Relaxed structures: R3c BiAlO3(11-20) on Pna21 CdP2(100)

2 cells of BiAlO3(11-20) on 3 of CdP2(100), with [1-10-1] along [010]; the film is strained by +2.2% and +0.1% in the plane and −0.8% along its normal. The learned potential PET-MAD placed the film on the substrate, for up to three pairs of terminations. DFT then relaxed up to 6 Å on each side of the interface, with the rest of the substrate held and the rest of the film rigid, and the same atoms of each slab alone.

The interface (28 Al, 28 Bi, 24 Cd, 84 O and 48 P atoms), relaxed in r2SCAN+rVV10:
212
Lattice="0 5.4024 0 -15.5102 0 0 0 0 51.2" pbc="T T F"
P -10.988 2.498 6.707
P -5.818 2.498 6.707
P -0.648 2.498 6.707
Cd -12.715 0.645 6.992
Cd -7.545 0.645 6.992
Cd -2.375 0.645 6.992
P -12.099 3.843 8
P -6.929 3.843 8
P -1.759 3.843 8
P -14.8 1.497 8.152
P -9.63 1.497 8.152
P -4.46 1.497 8.152
P -13.722 3.017 9.258
P -8.552 3.017 9.258
P -3.382 3.017 9.258
Cd -15.496 4.845 9.598
Cd -10.326 4.845 9.598
Cd -5.156 4.845 9.598
Cd -12.922 2.16 11.491
Cd -7.752 2.16 11.491
Cd -2.582 2.16 11.491
P -11.135 0.318 11.826
P -5.965 0.318 11.826
P -0.795 0.318 11.826
P -12.153 4.176 12.95
P -6.983 4.176 12.95
P -1.813 4.176 12.95
P -14.738 1.226 13.074
P -9.568 1.226 13.074
P -4.398 1.226 13.074
P -13.72 5.085 14.198
P -8.55 5.085 14.198
P -3.38 5.085 14.198
Cd -15.507 3.242 14.533
Cd -10.337 3.242 14.533
Cd -5.167 3.242 14.533
Cd -12.922 0.541 16.451
Cd -7.752 0.541 16.451
Cd -2.582 0.541 16.451
P -11.135 2.384 16.786
P -5.965 2.384 16.786
P -0.795 2.384 16.786
P -12.153 3.927 17.91
P -6.983 3.927 17.91
P -1.813 3.927 17.91
P -14.738 1.475 18.034
P -9.568 1.475 18.034
P -4.398 1.475 18.034
P -13.72 3.019 19.158
P -8.55 3.019 19.158
P -3.38 3.019 19.158
Cd -15.507 4.861 19.493
Cd -10.337 4.861 19.493
Cd -5.167 4.861 19.493
Cd -2.639 2.138 21.407
Cd -12.857 2.183 21.394
Cd -7.738 2.175 21.431
P -0.865 0.273 21.701
P -11.107 0.327 21.773
P -5.968 0.312 21.752
P -14.752 1.201 22.848
P -12.126 4.205 22.913
P -7.017 4.207 22.894
P -1.929 4.188 22.87
P -9.512 1.207 23.032
P -4.408 1.225 23.012
P -13.779 5.114 24.068
Cd -0.1 3.16 24.241
Cd -5.081 3.376 24.286
P -8.476 5.169 24.262
P -3.276 5.239 24.257
Cd -10.207 3.23 24.413
O -11.661 2.342 25.938
O -6.997 2.671 25.938
O -3.881 2.311 25.958
O -15.043 2.139 26.118
Bi -13.268 1.022 26.448
Bi -5.596 1.335 26.771
O -9.554 3.6 26.95
O -1.553 3.611 26.878
Bi -1.704 0.403 27.087
Bi -9.49 0.404 27.369
Al -7.779 3.345 27.351
Al -3.4 3.264 27.396
Al -15.228 3.34 27.473
Al -11.46 3.287 27.459
O -13.33 3.371 27.681
O -5.249 3.174 27.85
O -7.683 4.899 28.268
O -15.465 5.002 28.287
O -11.17 4.825 28.438
O -3.24 4.815 28.39
O -3.021 1.948 28.557
O -7.677 2.12 28.64
O -11.102 2.032 28.666
O -15.371 2.25 28.899
O -5.48 0.833 29.63
Al -7.434 0.606 29.824
Al -3.572 0.613 29.823
O -13.29 0.778 29.797
Al -15.213 0.583 29.871
Al -11.447 0.596 29.874
O -9.359 0.73 30.037
Bi -13.427 3.009 29.973
Bi -5.602 3.049 30.003
Bi -1.71 3.02 30.035
Bi -9.546 2.962 30.054
O -1.591 0.761 30.248
O -3.665 2.175 31.076
O -14.995 4.595 31.12
O -7.238 4.696 31.147
O -11.319 2.08 31.178
O -7.304 1.972 31.271
O -11.361 4.8 31.32
O -3.653 4.863 31.328
O -15.008 1.901 31.388
O -9.38 3.454 32.362
O -1.624 3.454 32.362
Bi -13.515 0.35 32.563
Bi -9.638 0.351 32.562
Bi -5.76 0.35 32.563
Bi -1.883 0.351 32.562
Al -15.264 3.309 32.559
Al -11.387 3.308 32.565
Al -7.509 3.309 32.559
Al -3.632 3.308 32.565
O -13.257 3.456 32.763
O -5.501 3.456 32.763
O -15.27 4.875 33.734
O -7.515 4.875 33.734
O -11.112 1.937 33.813
O -3.357 1.937 33.813
O -15.268 2.173 34.046
O -7.513 2.173 34.046
O -11.112 4.639 33.965
O -3.357 4.639 33.965
O -13.257 0.753 35.017
O -5.502 0.753 35.017
Al -15.264 0.607 35.22
Al -11.387 0.608 35.215
Al -7.509 0.607 35.22
Al -3.631 0.608 35.215
Bi -13.516 3.052 35.218
Bi -9.638 3.052 35.218
Bi -5.76 3.052 35.218
Bi -1.883 3.052 35.218
O -9.379 0.755 35.418
O -1.624 0.755 35.418
O -11.392 2.174 36.39
O -3.637 2.174 36.39
O -14.989 4.638 36.468
O -7.234 4.638 36.468
O -14.99 1.938 36.621
O -7.235 1.938 36.621
O -11.391 4.875 36.701
O -3.636 4.875 36.701
O -9.38 3.454 37.673
O -1.624 3.454 37.673
Bi -13.515 0.35 37.874
Bi -9.638 0.351 37.874
Bi -5.76 0.35 37.874
Bi -1.883 0.351 37.874
Al -15.264 3.309 37.871
Al -11.387 3.308 37.876
Al -7.509 3.309 37.871
Al -3.632 3.308 37.876
O -13.257 3.456 38.074
O -5.501 3.456 38.074
O -15.27 4.875 39.046
O -7.515 4.875 39.046
O -11.159 1.985 39.163
O -3.404 1.985 39.163
O -15.283 2.172 39.345
O -7.528 2.172 39.345
O -11.093 4.667 39.292
O -3.338 4.667 39.292
O -13.214 0.707 40.2
O -5.459 0.707 40.2
Bi -13.312 2.966 40.357
Bi -5.557 2.966 40.357
Bi -9.554 3.026 40.507
Bi -1.799 3.026 40.507
Al -11.35 0.537 40.644
Al -3.595 0.537 40.644
Al -15.25 0.585 40.554
Al -7.495 0.585 40.554
O -9.377 0.813 40.788
O -1.622 0.813 40.788
O -14.67 1.906 41.799
O -6.915 1.906 41.799
O -11.543 2.135 41.75
O -3.788 2.135 41.75
O -14.987 4.757 41.989
O -7.232 4.757 41.989
O -11.593 4.852 42.144
O -3.838 4.852 42.144
O -9.144 3.089 42.76
O -1.389 3.089 42.76
Al -15.11 3.118 43.043
Al -7.355 3.118 43.043
Al -11.733 3.337 43.106
Al -3.978 3.337 43.106
Bi -13.605 0.466 43.274
Bi -5.85 0.466 43.274
O -13.454 3.597 43.629
O -5.699 3.597 43.629
Bi -9.616 1.227 43.717
Bi -1.861 1.227 43.717
O -15.345 1.731 44.293
O -7.59 1.731 44.293
O -11.05 2.52 44.492
O -3.294 2.52 44.492

The strained slab of R3c BiAlO3(11-20) alone (28 Al, 28 Bi and 84 O atoms), relaxed in r2SCAN+rVV10:
140
Lattice="0 5.4024 0 -15.5102 0 0 0 0 32" pbc="T T F"
O -14.925 2.454 6.739
O -7.169 2.458 6.737
O -11.478 1.684 6.928
O -3.722 1.685 6.926
Bi -13.494 1.172 7.527
Bi -5.739 1.174 7.525
O -9.579 3.553 7.577
O -1.823 3.553 7.577
Bi -9.726 0.429 7.926
Bi -1.97 0.427 7.926
Al -7.861 3.296 8.104
Al -0.105 3.295 8.104
Al -11.238 3.081 8.166
Al -3.483 3.08 8.166
O -13.025 3.046 8.475
O -5.269 3.046 8.476
O -15.488 4.813 9.068
O -7.733 4.812 9.069
O -11.101 4.722 9.215
O -3.346 4.721 9.215
O -10.785 1.87 9.413
O -3.029 1.87 9.413
O -15.448 2.096 9.466
O -7.693 2.096 9.465
O -13.262 0.778 10.393
O -5.506 0.778 10.394
Al -15.232 0.498 10.567
Al -11.375 0.54 10.649
Al -7.477 0.498 10.567
Al -3.62 0.54 10.649
Bi -13.411 2.984 10.722
Bi -5.655 2.984 10.721
Bi -9.431 2.925 10.849
Bi -1.677 2.926 10.849
O -9.343 0.675 11.028
O -1.587 0.675 11.029
O -11.424 2.122 11.869
O -3.668 2.122 11.869
O -14.969 4.627 11.922
O -7.214 4.627 11.922
O -15.025 1.941 12.055
O -7.27 1.942 12.055
O -11.416 4.818 12.137
O -3.661 4.819 12.137
O -9.379 3.412 13.145
O -1.624 3.412 13.145
Bi -13.515 0.308 13.346
Bi -9.638 0.308 13.345
Bi -5.76 0.308 13.346
Bi -1.883 0.308 13.345
Al -15.264 3.266 13.343
Al -11.387 3.266 13.348
Al -7.509 3.266 13.343
Al -3.632 3.266 13.348
O -13.256 3.413 13.546
O -5.501 3.413 13.546
O -15.27 4.833 14.518
O -7.515 4.833 14.518
O -11.112 1.895 14.596
O -3.357 1.895 14.596
O -11.112 4.597 14.748
O -3.357 4.597 14.748
O -15.268 2.131 14.829
O -7.513 2.131 14.829
O -13.257 0.71 15.801
O -5.502 0.71 15.801
Al -15.264 0.565 16.003
Al -11.387 0.565 15.998
Al -7.509 0.565 16.003
Al -3.631 0.565 15.998
Bi -13.515 3.01 16.001
Bi -9.638 3.009 16.002
Bi -5.76 3.01 16.001
Bi -1.883 3.009 16.002
O -9.379 0.712 16.201
O -1.624 0.712 16.201
O -11.392 2.131 17.173
O -3.637 2.131 17.173
O -14.989 4.596 17.252
O -7.234 4.596 17.252
O -14.99 1.895 17.404
O -7.235 1.895 17.404
O -11.391 4.832 17.485
O -3.635 4.832 17.485
O -9.379 3.412 18.456
O -1.624 3.412 18.456
Bi -13.515 0.308 18.657
Bi -9.638 0.308 18.657
Bi -5.76 0.308 18.657
Bi -1.883 0.308 18.657
Al -15.264 3.266 18.654
Al -11.387 3.266 18.659
Al -7.509 3.266 18.654
Al -3.632 3.266 18.659
O -13.256 3.413 18.857
O -5.501 3.413 18.857
O -15.27 4.833 19.829
O -7.515 4.833 19.829
O -11.159 1.942 19.946
O -3.404 1.942 19.946
O -15.283 2.129 20.128
O -7.527 2.129 20.128
O -11.093 4.625 20.076
O -3.338 4.625 20.076
O -13.214 0.665 20.984
O -5.459 0.665 20.984
Bi -13.312 2.923 21.141
Bi -5.556 2.923 21.141
Al -15.25 0.543 21.337
Al -7.495 0.543 21.337
Bi -9.554 2.984 21.29
Bi -1.798 2.984 21.29
Al -11.35 0.494 21.428
Al -3.594 0.494 21.428
O -9.377 0.771 21.571
O -1.622 0.771 21.571
O -11.543 2.093 22.533
O -3.788 2.093 22.533
O -14.67 1.863 22.582
O -6.915 1.863 22.582
O -14.987 4.715 22.772
O -7.232 4.715 22.772
O -11.593 4.809 22.928
O -3.837 4.809 22.928
O -9.144 3.047 23.543
O -1.389 3.047 23.543
Al -15.11 3.076 23.826
Al -7.355 3.076 23.826
Al -11.733 3.295 23.89
Al -3.978 3.295 23.89
Bi -13.605 0.423 24.057
Bi -5.85 0.423 24.057
O -13.454 3.555 24.412
O -5.699 3.555 24.412
Bi -9.616 1.184 24.5
Bi -1.861 1.184 24.5
O -15.345 1.689 25.076
O -7.589 1.689 25.076
O -11.049 2.478 25.275
O -3.294 2.478 25.275

The interface (28 Al, 28 Bi, 24 Cd, 84 O and 48 P atoms), relaxed in r2SCAN+rVV10:
212
Lattice="0 5.4024 0 -15.5102 0 0 0 0 51.2" pbc="T T F"
P -10.988 2.498 6.68
P -5.818 2.498 6.68
P -0.648 2.498 6.68
Cd -12.715 0.645 6.965
Cd -7.545 0.645 6.965
Cd -2.375 0.645 6.965
P -12.099 3.843 7.972
P -6.929 3.843 7.972
P -1.759 3.843 7.972
P -14.8 1.497 8.124
P -9.63 1.497 8.124
P -4.46 1.497 8.124
P -13.722 3.017 9.231
P -8.552 3.017 9.231
P -3.382 3.017 9.231
Cd -15.496 4.845 9.571
Cd -10.326 4.845 9.571
Cd -5.156 4.845 9.571
Cd -12.922 2.16 11.464
Cd -7.752 2.16 11.464
Cd -2.582 2.16 11.464
P -11.135 0.318 11.799
P -5.965 0.318 11.799
P -0.795 0.318 11.799
P -12.153 4.176 12.923
P -6.983 4.176 12.923
P -1.813 4.176 12.923
P -14.738 1.226 13.047
P -9.568 1.226 13.047
P -4.398 1.226 13.047
P -13.72 5.085 14.171
P -8.55 5.085 14.171
P -3.38 5.085 14.171
Cd -15.507 3.242 14.506
Cd -10.337 3.242 14.506
Cd -5.167 3.242 14.506
Cd -12.922 0.541 16.424
Cd -7.752 0.541 16.424
Cd -2.582 0.541 16.424
P -11.135 2.384 16.759
P -5.965 2.384 16.759
P -0.795 2.384 16.759
P -12.153 3.927 17.882
P -6.983 3.927 17.882
P -1.813 3.927 17.882
P -14.738 1.475 18.007
P -9.568 1.475 18.007
P -4.398 1.475 18.007
P -13.72 3.019 19.13
P -8.55 3.019 19.13
P -3.38 3.019 19.13
Cd -15.507 4.861 19.465
Cd -10.337 4.861 19.465
Cd -5.167 4.861 19.465
Cd -7.639 2.166 21.336
Cd -13.035 2.143 21.404
Cd -2.569 2.181 21.399
P -11.261 0.275 21.654
P -0.792 0.33 21.729
P -5.897 0.318 21.757
P -9.579 1.196 22.737
P -1.871 4.225 22.837
P -12.302 4.187 22.85
P -6.941 4.194 22.883
P -14.768 1.214 23.047
P -4.326 1.223 23.021
P -8.606 5.133 23.983
Cd -10.364 3.206 24.078
P -3.289 5.176 24.24
Cd -0.007 3.334 24.314
P -13.659 5.191 24.274
Cd -5.046 3.225 24.417
O -1.83 2.726 25.869
O -6.491 2.115 25.972
O -9.916 2.174 25.951
O -14.156 2.184 26.152
Bi -8.22 0.967 26.411
O -4.51 3.549 26.812
Bi -0.562 1.389 26.94
Bi -12.258 1.111 26.953
O -11.971 3.367 26.995
Al -2.763 3.348 27.227
Bi -4.422 0.548 27.36
Al -10.131 3.202 27.448
Al -6.335 3.23 27.406
Al -13.833 3.425 27.459
O -8.206 3.371 27.555
O -0.155 3.374 27.762
O -2.667 4.799 28.274
O -2.608 1.983 28.39
O -6.066 4.832 28.367
O -13.577 4.951 28.353
O -10.463 1.824 28.525
O -13.547 2.105 28.71
O -5.961 2.085 28.712
O -10.213 4.529 28.721
O -0.429 0.495 29.59
O -8.172 0.507 29.79
Al -13.953 0.686 29.823
Al -6.332 0.701 29.85
Al -2.386 0.715 29.785
Al -10.154 0.694 29.876
Bi -12.051 3.625 29.93
Bi -8.367 3.697 29.865
Bi -0.476 3.666 29.941
O -4.296 0.517 29.991
Bi -4.451 3.609 30.027
O -12.049 0.487 30.248
O -14.119 4.443 30.972
O -6.233 4.487 31.024
O -2.251 4.643 31.126
O -2.176 1.949 31.158
O -9.905 2.032 31.157
O -9.934 4.717 31.29
O -14.117 1.748 31.378
O -6.255 1.792 31.373
O -12.044 3.208 32.324
O -4.289 3.208 32.324
Bi -12.302 0.908 32.524
Bi -8.425 0.909 32.525
Bi -4.547 0.908 32.524
Bi -0.669 0.909 32.525
Al -14.051 3.353 32.527
Al -10.173 3.353 32.522
Al -6.296 3.353 32.527
Al -2.418 3.353 32.522
O -8.166 3.206 32.725
O -0.411 3.206 32.725
O -10.179 1.787 33.696
O -2.424 1.787 33.696
O -13.776 4.725 33.775
O -6.021 4.725 33.775
O -13.777 2.023 33.927
O -6.021 2.023 33.927
O -10.178 4.488 34.008
O -2.422 4.488 34.008
O -8.166 0.506 34.98
O -0.411 0.506 34.98
Al -14.051 0.652 35.177
Al -10.174 0.652 35.182
Al -6.296 0.652 35.177
Al -2.418 0.652 35.182
Bi -12.302 3.61 35.181
Bi -8.425 3.61 35.18
Bi -4.547 3.61 35.181
Bi -0.67 3.61 35.18
O -12.043 0.505 35.38
O -4.288 0.505 35.38
O -9.899 2.023 36.43
O -2.143 2.023 36.43
O -14.057 4.488 36.352
O -6.302 4.488 36.352
O -9.899 4.724 36.583
O -2.144 4.724 36.583
O -14.055 1.787 36.663
O -6.3 1.787 36.663
O -12.044 3.208 37.635
O -4.289 3.208 37.635
Bi -12.302 0.908 37.836
Bi -8.425 0.909 37.836
Bi -4.547 0.908 37.836
Bi -0.669 0.909 37.836
Al -14.051 3.353 37.838
Al -10.173 3.353 37.833
Al -6.296 3.353 37.838
Al -2.418 3.353 37.833
O -8.166 3.206 38.036
O -0.411 3.206 38.036
O -10.179 1.787 39.008
O -2.424 1.787 39.008
O -13.844 4.7 39.11
O -6.088 4.7 39.11
O -13.795 2.012 39.227
O -6.04 2.012 39.227
O -10.159 4.472 39.352
O -2.404 4.472 39.352
O -8.144 0.491 40.213
O -0.389 0.491 40.213
Bi -8.26 3.668 40.337
Bi -0.505 3.668 40.337
Al -14.018 0.697 40.545
Al -10.165 0.659 40.498
Al -6.263 0.697 40.545
Al -2.409 0.659 40.498
Bi -12.266 3.672 40.489
Bi -4.511 3.672 40.489
O -12.042 0.51 40.661
O -4.287 0.51 40.661
O -9.699 2.029 41.651
O -1.944 2.029 41.651
O -14.079 4.551 41.739
O -6.324 4.551 41.739
O -14.213 1.827 41.978
O -6.458 1.827 41.978
O -9.842 4.88 42.003
O -2.087 4.88 42.003
O -11.862 3.259 42.712
O -4.107 3.259 42.712
Al -10.063 3.314 42.909
Al -2.308 3.314 42.909
Al -14.312 3.313 43.008
Al -6.556 3.313 43.008
Bi -8.539 0.994 43.243
Bi -0.784 0.994 43.243
O -8.286 3.337 43.375
O -0.531 3.337 43.375
Bi -12.303 1.352 43.626
Bi -4.548 1.352 43.626
O -10.268 1.959 44.214
O -2.512 1.959 44.214
O -13.653 2.653 44.504
O -5.898 2.653 44.504

The strained slab of R3c BiAlO3(11-20) alone (28 Al, 28 Bi and 84 O atoms), relaxed in r2SCAN+rVV10:
140
Lattice="0 5.4024 0 -15.5102 0 0 0 0 32" pbc="T T F"
O -9.807 2.616 6.683
O -2.052 2.616 6.683
O -14.177 1.929 6.985
O -6.422 1.929 6.985
Bi -8.466 1.329 7.586
Bi -0.711 1.33 7.586
O -12.199 3.345 7.814
O -4.444 3.345 7.814
Bi -12.458 0.978 7.953
Bi -4.704 0.978 7.954
Al -10.467 3.311 8.164
Al -2.712 3.311 8.164
Al -13.973 3.307 8.274
Al -6.218 3.307 8.274
O -8.017 3.25 8.474
O -0.261 3.25 8.474
O -10.36 1.841 9.217
O -2.605 1.841 9.217
O -13.765 4.895 9.16
O -6.01 4.895 9.161
O -10.227 4.564 9.425
O -2.473 4.565 9.425
O -13.604 2.044 9.552
O -5.849 2.044 9.553
O -8.194 0.511 10.521
O -0.439 0.511 10.521
Al -10.174 0.7 10.635
Al -2.419 0.7 10.635
Al -14.073 0.657 10.688
Al -6.318 0.657 10.688
Bi -8.419 3.678 10.681
Bi -0.664 3.679 10.681
Bi -12.151 3.666 10.844
Bi -4.396 3.665 10.844
O -12.059 0.485 10.965
O -4.304 0.485 10.965
O -14.068 4.449 11.814
O -6.313 4.449 11.814
O -9.949 2.003 11.96
O -2.194 2.003 11.96
O -10.004 4.691 12.06
O -2.249 4.691 12.06
O -14.092 1.753 12.212
O -6.337 1.753 12.212
O -12.074 3.204 13.146
O -4.319 3.204 13.146
Bi -12.332 0.905 13.347
Bi -8.454 0.905 13.347
Bi -4.577 0.905 13.347
Bi -0.699 0.905 13.347
Al -14.081 3.35 13.349
Al -10.203 3.349 13.344
Al -6.326 3.35 13.349
Al -2.448 3.349 13.344
O -8.196 3.202 13.547
O -0.441 3.202 13.547
O -10.209 1.783 14.518
O -2.454 1.783 14.518
O -13.806 4.721 14.597
O -6.051 4.721 14.597
O -13.806 2.019 14.749
O -6.051 2.019 14.749
O -10.207 4.485 14.83
O -2.452 4.485 14.83
O -8.196 0.503 15.802
O -0.441 0.503 15.802
Al -14.081 0.648 15.999
Al -10.204 0.648 16.004
Al -6.326 0.648 15.999
Al -2.448 0.648 16.004
Bi -12.332 3.607 16.003
Bi -8.455 3.606 16.002
Bi -4.577 3.607 16.003
Bi -0.7 3.606 16.002
O -12.073 0.501 16.202
O -4.318 0.501 16.202
O -14.087 4.484 17.174
O -6.332 4.484 17.174
O -9.928 2.02 17.252
O -2.173 2.02 17.252
O -9.929 4.72 17.405
O -2.174 4.72 17.405
O -14.085 1.784 17.485
O -6.33 1.784 17.485
O -12.074 3.204 18.457
O -4.319 3.204 18.457
Bi -12.332 0.905 18.658
Bi -8.454 0.905 18.658
Bi -4.577 0.905 18.658
Bi -0.699 0.905 18.658
Al -14.081 3.35 18.66
Al -10.203 3.349 18.655
Al -6.326 3.35 18.66
Al -2.448 3.349 18.655
O -8.196 3.202 18.858
O -0.441 3.202 18.858
O -10.209 1.783 19.83
O -2.454 1.783 19.83
O -13.873 4.697 19.932
O -6.118 4.697 19.932
O -13.825 2.009 20.049
O -6.07 2.009 20.049
O -10.189 4.468 20.174
O -2.434 4.468 20.174
O -8.174 0.488 21.035
O -0.419 0.488 21.035
Bi -8.29 3.664 21.159
Bi -0.535 3.664 21.159
Al -10.194 0.655 21.32
Al -2.439 0.655 21.32
Bi -12.296 3.668 21.311
Bi -4.541 3.668 21.311
Al -14.048 0.694 21.367
Al -6.293 0.694 21.367
O -12.072 0.507 21.483
O -4.317 0.507 21.483
O -9.729 2.026 22.473
O -1.974 2.026 22.473
O -14.108 4.547 22.561
O -6.353 4.547 22.561
O -14.243 1.823 22.8
O -6.488 1.823 22.8
O -9.872 4.877 22.825
O -2.117 4.877 22.825
O -11.892 3.256 23.534
O -4.137 3.256 23.534
Al -10.093 3.311 23.73
Al -2.338 3.311 23.73
Al -14.341 3.31 23.831
Al -6.586 3.31 23.831
Bi -8.569 0.991 24.065
Bi -0.814 0.991 24.065
O -8.316 3.333 24.197
O -0.561 3.333 24.197
Bi -12.333 1.348 24.448
Bi -4.578 1.348 24.448
O -10.297 1.956 25.036
O -2.542 1.956 25.036
O -13.683 2.649 25.326
O -5.928 2.649 25.326

The interface (28 Al, 28 Bi, 24 Cd, 84 O and 48 P atoms), relaxed in r2SCAN+rVV10:
212
Lattice="0 5.4024 0 -15.5102 0 0 0 0 51.2" pbc="T T F"
P -10.988 2.498 6.789
P -5.818 2.498 6.789
P -0.648 2.498 6.789
Cd -12.715 0.645 7.074
Cd -7.545 0.645 7.074
Cd -2.375 0.645 7.074
P -12.099 3.843 8.081
P -6.929 3.843 8.081
P -1.759 3.843 8.081
P -14.8 1.497 8.233
P -9.63 1.497 8.233
P -4.46 1.497 8.233
P -13.722 3.017 9.34
P -8.552 3.017 9.34
P -3.382 3.017 9.34
Cd -15.496 4.845 9.68
Cd -10.326 4.845 9.68
Cd -5.156 4.845 9.68
Cd -12.922 2.16 11.573
Cd -7.752 2.16 11.573
Cd -2.582 2.16 11.573
P -11.135 0.318 11.908
P -5.965 0.318 11.908
P -0.795 0.318 11.908
P -12.153 4.176 13.032
P -6.983 4.176 13.032
P -1.813 4.176 13.032
P -14.738 1.226 13.156
P -9.568 1.226 13.156
P -4.398 1.226 13.156
P -13.72 5.085 14.28
P -8.55 5.085 14.28
P -3.38 5.085 14.28
Cd -15.507 3.242 14.615
Cd -10.337 3.242 14.615
Cd -5.167 3.242 14.615
Cd -12.922 0.541 16.533
Cd -7.752 0.541 16.533
Cd -2.582 0.541 16.533
P -11.135 2.384 16.868
P -5.965 2.384 16.868
P -0.795 2.384 16.868
P -12.153 3.927 17.991
P -6.983 3.927 17.991
P -1.813 3.927 17.991
P -14.738 1.475 18.116
P -9.568 1.475 18.116
P -4.398 1.475 18.116
P -13.72 3.019 19.239
P -8.55 3.019 19.239
P -3.38 3.019 19.239
Cd -15.507 4.861 19.574
Cd -10.337 4.861 19.574
Cd -5.167 4.861 19.574
Cd -12.852 2.077 21.449
Cd -7.793 2.123 21.523
Cd -2.65 2.23 21.506
P -0.843 0.419 21.732
P -6.003 0.293 21.84
P -11.012 0.261 21.892
P -12.148 4.125 22.905
P -1.88 4.301 22.858
P -14.719 1.21 22.991
P -4.484 1.324 23.044
P -6.997 4.128 23.005
P -9.478 1.105 23.23
P -13.859 4.904 24.008
P -3.332 5.277 24.173
P -8.624 4.774 24.342
Cd -10.575 2.991 24.546
Cd -0.391 3.081 24.56
Cd -5.145 3.416 24.563
O -8.048 5.217 25.751
Bi -2.167 1.318 26.241
O -4.13 2.434 26.225
O -0.31 4.902 26.189
O -11.474 2.251 26.36
Bi -13.927 0.554 26.488
O -5.971 4.141 26.874
O -13.35 4.063 27.134
Bi -5.866 1.077 27.399
O -9.737 4.002 27.401
Al -7.83 4.09 27.408
Bi -9.963 1.044 27.529
Al -11.649 3.686 27.5
Al -4.188 3.746 27.526
O -2.387 3.733 27.724
Al -0.662 3.987 27.651
O -11.614 0.041 28.472
O -0.003 2.532 28.529
O -7.563 2.639 28.497
O -4.414 5.35 28.549
O -7.635 0.008 28.605
O -4.511 2.569 28.831
O -0.131 5.099 28.919
O -11.766 2.722 28.977
O -9.72 1.38 29.741
Bi -14.052 3.64 29.819
Al -0.277 1.173 29.935
O -2.178 1.4 29.893
Al -4.089 1.143 30.002
Al -11.934 1.165 29.983
Al -7.897 1.204 30.017
Bi -6.136 3.621 30.11
Bi -2.267 3.581 30.148
O -13.763 1.318 30.211
Bi -10.058 3.64 30.179
O -6.037 1.334 30.353
O -0.279 2.837 31.131
O -8.033 2.756 31.203
O -11.561 5.229 31.24
O -3.878 5.258 31.304
O -3.922 2.577 31.405
O -8.025 0.037 31.482
O -11.513 2.498 31.465
O -0.289 0.146 31.559
O -13.749 4.05 32.481
O -5.994 4.05 32.481
Bi -14.008 0.947 32.682
Bi -10.13 0.947 32.682
Bi -6.253 0.947 32.682
Bi -2.375 0.947 32.682
Al -11.879 3.905 32.679
Al -8.002 3.905 32.684
Al -4.124 3.905 32.679
Al -0.246 3.905 32.684
O -9.871 4.052 32.882
O -2.116 4.052 32.882
O -11.885 0.069 33.854
O -4.13 0.069 33.854
O -15.482 2.533 33.932
O -7.726 2.533 33.932
O -15.482 5.235 34.084
O -7.727 5.235 34.084
O -11.883 2.769 34.165
O -4.128 2.769 34.165
O -9.872 1.349 35.137
O -2.117 1.349 35.137
Al -11.879 1.203 35.34
Al -8.001 1.204 35.334
Al -4.124 1.203 35.34
Al -0.246 1.204 35.334
Bi -14.008 3.648 35.338
Bi -10.13 3.648 35.337
Bi -6.253 3.648 35.338
Bi -2.375 3.648 35.337
O -13.749 1.351 35.538
O -5.994 1.351 35.538
O -8.007 2.77 36.509
O -0.252 2.77 36.509
O -11.604 5.234 36.588
O -3.849 5.234 36.588
O -11.605 2.534 36.74
O -3.849 2.534 36.74
O -8.005 0.068 36.821
O -0.25 0.068 36.821
O -13.749 4.05 37.792
O -5.994 4.05 37.792
Bi -14.008 0.947 37.993
Bi -10.13 0.947 37.993
Bi -6.253 0.947 37.993
Bi -2.375 0.947 37.993
Al -11.879 3.905 37.99
Al -8.002 3.905 37.995
Al -4.124 3.905 37.99
Al -0.246 3.905 37.995
O -9.871 4.052 38.193
O -2.116 4.052 38.193
O -11.885 0.069 39.165
O -4.13 0.069 39.165
O -15.432 2.489 39.176
O -7.677 2.489 39.176
O -15.481 5.216 39.433
O -7.726 5.216 39.433
O -11.896 2.762 39.497
O -4.141 2.762 39.497
O -9.867 1.321 40.441
O -2.112 1.321 40.441
Bi -13.99 3.649 40.549
Bi -6.235 3.649 40.549
Al -11.86 1.207 40.665
Al -8.001 1.176 40.678
Al -4.105 1.207 40.665
Al -0.245 1.176 40.678
Bi -10.121 3.648 40.69
Bi -2.366 3.648 40.69
O -13.738 1.404 40.924
O -5.983 1.404 40.924
O -8.054 2.799 41.619
O -0.299 2.799 41.619
O -11.627 5.235 41.847
O -3.872 5.235 41.847
O -11.556 2.532 42.161
O -3.8 2.532 42.161
O -7.857 0.083 42.283
O -0.102 0.083 42.283
O -13.8 3.656 43.103
O -6.045 3.656 43.103
Al -12.021 4.026 43.137
Al -4.266 4.026 43.137
Al -8.015 3.717 43.159
Al -0.26 3.717 43.159
Bi -14.063 1.301 43.382
Bi -6.308 1.301 43.382
O -9.755 4.117 43.406
O -2 4.117 43.406
Bi -10.227 0.795 43.568
Bi -2.472 0.795 43.568
O -7.937 2.279 44.261
O -0.182 2.279 44.261
O -11.912 5.227 44.451
O -4.157 5.227 44.451
